Relaxed surfaces of NaSn2Ir (Cmcm)

Miller indices refer to the conventional cell with roughly a = 4.2 Å, b = 11.0 Å, c = 7.8 Å. A slab's termination, or an adsorbate's site, needn't be the most stable one. Unless it was free, the lattice is the bulk crystal's, which may come from another functional.

A (010) slab (4 Ir, 4 Na and 8 Sn atoms), relaxed in RPBE:
16
Lattice="4.3469 0 0 0 7.6867 0 0 0 24.3707" pbc="T T F"
Na 0 5.765 7.503
Sn 2.173 0.369 8.324
Sn 2.173 3.475 8.324
Ir 0 1.922 9.082
Ir 2.173 5.765 9.898
Sn 0 4.18 10.616
Sn 0 7.35 10.616
Na 2.173 1.922 11.472
Na 2.173 5.765 12.899
Sn 0 0.337 13.755
Sn 0 3.507 13.755
Ir 2.173 1.922 14.473
Ir 0 5.765 15.289
Sn 2.173 4.212 16.047
Sn 2.173 7.318 16.047
Na 0 1.922 16.868

A (010) slab with C added as an adsorbate (1 C, 8 Ir, 8 Na and 16 Sn atoms), relaxed in RPBE with the first 16 atoms held:
33
Lattice="-8.6938 0 0 -4.3469 -7.6867 0 0 0 24.3707" pbc="T T F"
Na -8.694 -1.922 6.253
Na -4.347 -1.922 6.253
Sn -10.867 -7.318 7.074
Sn -6.52 -7.318 7.074
Sn -10.867 -4.212 7.074
Sn -6.52 -4.212 7.074
Ir -8.694 -5.765 7.832
Ir -4.347 -5.765 7.832
Ir -6.52 -1.922 8.648
Ir -2.173 -1.922 8.648
Sn -8.694 -3.507 9.366
Sn -4.347 -3.507 9.366
Sn -8.694 -0.337 9.366
Sn -4.347 -0.337 9.366
Na -10.867 -5.765 10.222
Na -6.52 -5.765 10.222
Na -6.494 -1.922 11.566
Na -2.208 -1.922 11.782
Sn -4.272 -7.304 12.409
Sn -8.619 -4.226 12.41
Sn -8.727 -7.336 12.609
Sn -4.38 -4.195 12.607
Ir -6.502 -5.866 13.217
Ir -10.849 -5.664 13.217
Ir -8.474 -1.922 13.911
Ir -4.81 -1.922 14.194
Sn -6.73 -3.691 14.971
Sn -10.315 -3.603 14.98
C -3.173 -1.925 14.975
Sn -6.731 -0.153 14.971
Sn -1.624 -0.243 14.978
Na -8.526 -6.244 15.84
Na -4.179 -5.286 15.836

A (010) slab with C added as an adsorbate (1 C, 8 Ir, 8 Na and 16 Sn atoms), relaxed in RPBE with the first 16 atoms held:
33
Lattice="-8.6938 0 0 -4.3469 -7.6867 0 0 0 24.3707" pbc="T T F"
Na -8.694 -1.922 6.253
Na -4.347 -1.922 6.253
Sn -10.867 -7.318 7.074
Sn -6.52 -7.318 7.074
Sn -10.867 -4.212 7.074
Sn -6.52 -4.212 7.074
Ir -8.694 -5.765 7.832
Ir -4.347 -5.765 7.832
Ir -6.52 -1.922 8.648
Ir -2.173 -1.922 8.648
Sn -8.694 -3.507 9.366
Sn -4.347 -3.507 9.366
Sn -8.694 -0.337 9.366
Sn -4.347 -0.337 9.366
Na -10.867 -5.765 10.222
Na -6.52 -5.765 10.222
Na -6.521 -1.919 11.664
Na -2.174 -1.898 11.664
Sn -8.661 -7.343 12.523
Sn -4.382 -7.344 12.521
Sn -8.664 -4.16 12.523
Sn -4.381 -4.157 12.523
Ir -10.871 -5.75 13.141
Ir -6.521 -5.751 13.315
Ir -8.697 -1.906 14.118
Ir -4.347 -1.906 14.12
Sn -2.175 -3.552 14.738
Sn -6.523 -0.263 14.736
Sn -6.522 -3.339 15.055
Sn -2.175 -0.478 15.07
C -6.521 -5.753 15.177
Na -8.88 -5.753 15.884
Na -4.165 -5.752 15.895

A (010) slab with C added as an adsorbate (1 C, 8 Ir, 8 Na and 16 Sn atoms), relaxed in RPBE with the first 16 atoms held:
33
Lattice="-8.6938 0 0 -4.3469 -7.6867 0 0 0 24.3707" pbc="T T F"
Na -8.694 -1.922 6.253
Na -4.347 -1.922 6.253
Sn -10.867 -7.318 7.074
Sn -6.52 -7.318 7.074
Sn -10.867 -4.212 7.074
Sn -6.52 -4.212 7.074
Ir -8.694 -5.765 7.832
Ir -4.347 -5.765 7.832
Ir -6.52 -1.922 8.648
Ir -2.173 -1.922 8.648
Sn -8.694 -3.507 9.366
Sn -4.347 -3.507 9.366
Sn -8.694 -0.337 9.366
Sn -4.347 -0.337 9.366
Na -10.867 -5.765 10.222
Na -6.52 -5.765 10.222
Na -2.173 -1.922 11.51
Na -6.52 -1.922 11.673
Sn -8.645 -7.326 12.566
Sn -4.396 -7.326 12.566
Sn -8.743 -4.204 12.566
Sn -4.298 -4.204 12.566
Ir -10.867 -5.856 13.215
Ir -6.52 -5.674 13.215
C -2.173 -1.922 14.012
Ir -8.97 -1.922 14.074
Ir -4.071 -1.922 14.074
Sn -6.52 -3.405 14.82
Sn -6.52 -0.439 14.82
Sn -6.52 -7.623 15.169
Sn -10.867 -3.907 15.169
Na -8.694 -5.765 15.976
Na -4.347 -5.765 15.976

A (010) slab (8 Ir, 8 Na and 16 Sn atoms), relaxed in RPBE with the first 16 atoms held:
32
Lattice="-8.6938 0 0 -4.3469 -7.6867 0 0 0 24.3707" pbc="T T F"
Na -8.694 -1.922 6.253
Na -4.347 -1.922 6.253
Sn -10.867 -7.318 7.074
Sn -6.52 -7.318 7.074
Sn -10.867 -4.212 7.074
Sn -6.52 -4.212 7.074
Ir -8.694 -5.765 7.832
Ir -4.347 -5.765 7.832
Ir -6.52 -1.922 8.648
Ir -2.173 -1.922 8.648
Sn -8.694 -3.507 9.366
Sn -4.347 -3.507 9.366
Sn -8.694 -0.337 9.366
Sn -4.347 -0.337 9.366
Na -10.867 -5.765 10.222
Na -6.52 -5.765 10.222
Na -6.529 -1.921 11.643
Na -2.181 -1.922 11.644
Sn -8.702 -7.352 12.494
Sn -4.358 -7.345 12.489
Sn -8.704 -4.185 12.489
Sn -4.356 -4.178 12.494
Ir -10.878 -5.765 13.222
Ir -6.531 -5.765 13.223
Ir -8.702 -1.922 14.014
Ir -4.356 -1.922 14.033
Sn -6.534 -3.48 14.813
Sn -2.178 -3.482 14.817
Sn -6.534 -0.363 14.813
Sn -2.178 -0.362 14.817
Na -8.705 -5.775 15.63
Na -4.359 -5.755 15.629

A (010) slab with CH3 added as an adsorbate (1 C, 3 H, 8 Ir, 8 Na and 16 Sn atoms), relaxed in RPBE with the first 16 atoms held:
36
Lattice="-8.6938 0 0 -4.3469 -7.6867 0 0 0 24.3707" pbc="T T F"
Na -8.694 -1.922 6.253
Na -4.347 -1.922 6.253
Sn -10.867 -7.318 7.074
Sn -6.52 -7.318 7.074
Sn -10.867 -4.212 7.074
Sn -6.52 -4.212 7.074
Ir -8.694 -5.765 7.832
Ir -4.347 -5.765 7.832
Ir -6.52 -1.922 8.648
Ir -2.173 -1.922 8.648
Sn -8.694 -3.507 9.366
Sn -4.347 -3.507 9.366
Sn -8.694 -0.337 9.366
Sn -4.347 -0.337 9.366
Na -10.867 -5.765 10.222
Na -6.52 -5.765 10.222
Na -2.172 -1.955 11.639
Na -6.52 -1.94 11.638
Sn -8.688 -7.359 12.481
Sn -4.351 -7.361 12.482
Sn -8.675 -4.212 12.51
Sn -4.363 -4.212 12.509
Ir -10.866 -5.754 13.249
Ir -6.519 -5.792 13.247
Ir -8.69 -1.948 14.035
Ir -4.349 -1.947 14.03
Sn -6.518 -3.492 14.847
Sn -2.174 -3.482 14.776
Sn -6.519 -0.384 14.758
Sn -2.173 -0.397 14.789
Na -8.68 -5.818 15.625
Na -4.355 -5.819 15.629
C -10.881 -3.957 17.01
H -10.826 -5.037 17.227
H -3.11 -3.55 17.446
H -10.026 -3.45 17.475

A (010) slab with CH3 added as an adsorbate (1 C, 3 H, 8 Ir, 8 Na and 16 Sn atoms), relaxed in RPBE with the first 16 atoms held:
36
Lattice="-8.6938 0 0 -4.3469 -7.6867 0 0 0 24.3707" pbc="T T F"
Na -8.694 -1.922 6.253
Na -4.347 -1.922 6.253
Sn -10.867 -7.318 7.074
Sn -6.52 -7.318 7.074
Sn -10.867 -4.212 7.074
Sn -6.52 -4.212 7.074
Ir -8.694 -5.765 7.832
Ir -4.347 -5.765 7.832
Ir -6.52 -1.922 8.648
Ir -2.173 -1.922 8.648
Sn -8.694 -3.507 9.366
Sn -4.347 -3.507 9.366
Sn -8.694 -0.337 9.366
Sn -4.347 -0.337 9.366
Na -10.867 -5.765 10.222
Na -6.52 -5.765 10.222
Na -6.506 -1.927 11.629
Na -2.188 -1.927 11.629
Sn -4.347 -7.315 12.411
Sn -8.694 -4.216 12.405
Sn -8.694 -7.424 12.589
Sn -4.347 -4.127 12.6
Ir -10.862 -5.769 13.203
Ir -6.526 -5.769 13.203
Ir -8.694 -1.915 13.943
Ir -4.347 -1.953 14.588
Sn -6.637 -3.518 14.743
Sn -2.057 -3.518 14.743
Sn -6.611 -0.341 14.747
Sn -2.082 -0.341 14.747
Na -8.694 -5.898 15.631
Na -4.347 -5.663 15.608
C -4.347 -2.123 16.77
H -4.347 -3.168 17.117
H -5.235 -1.648 17.21
H -3.459 -1.648 17.21
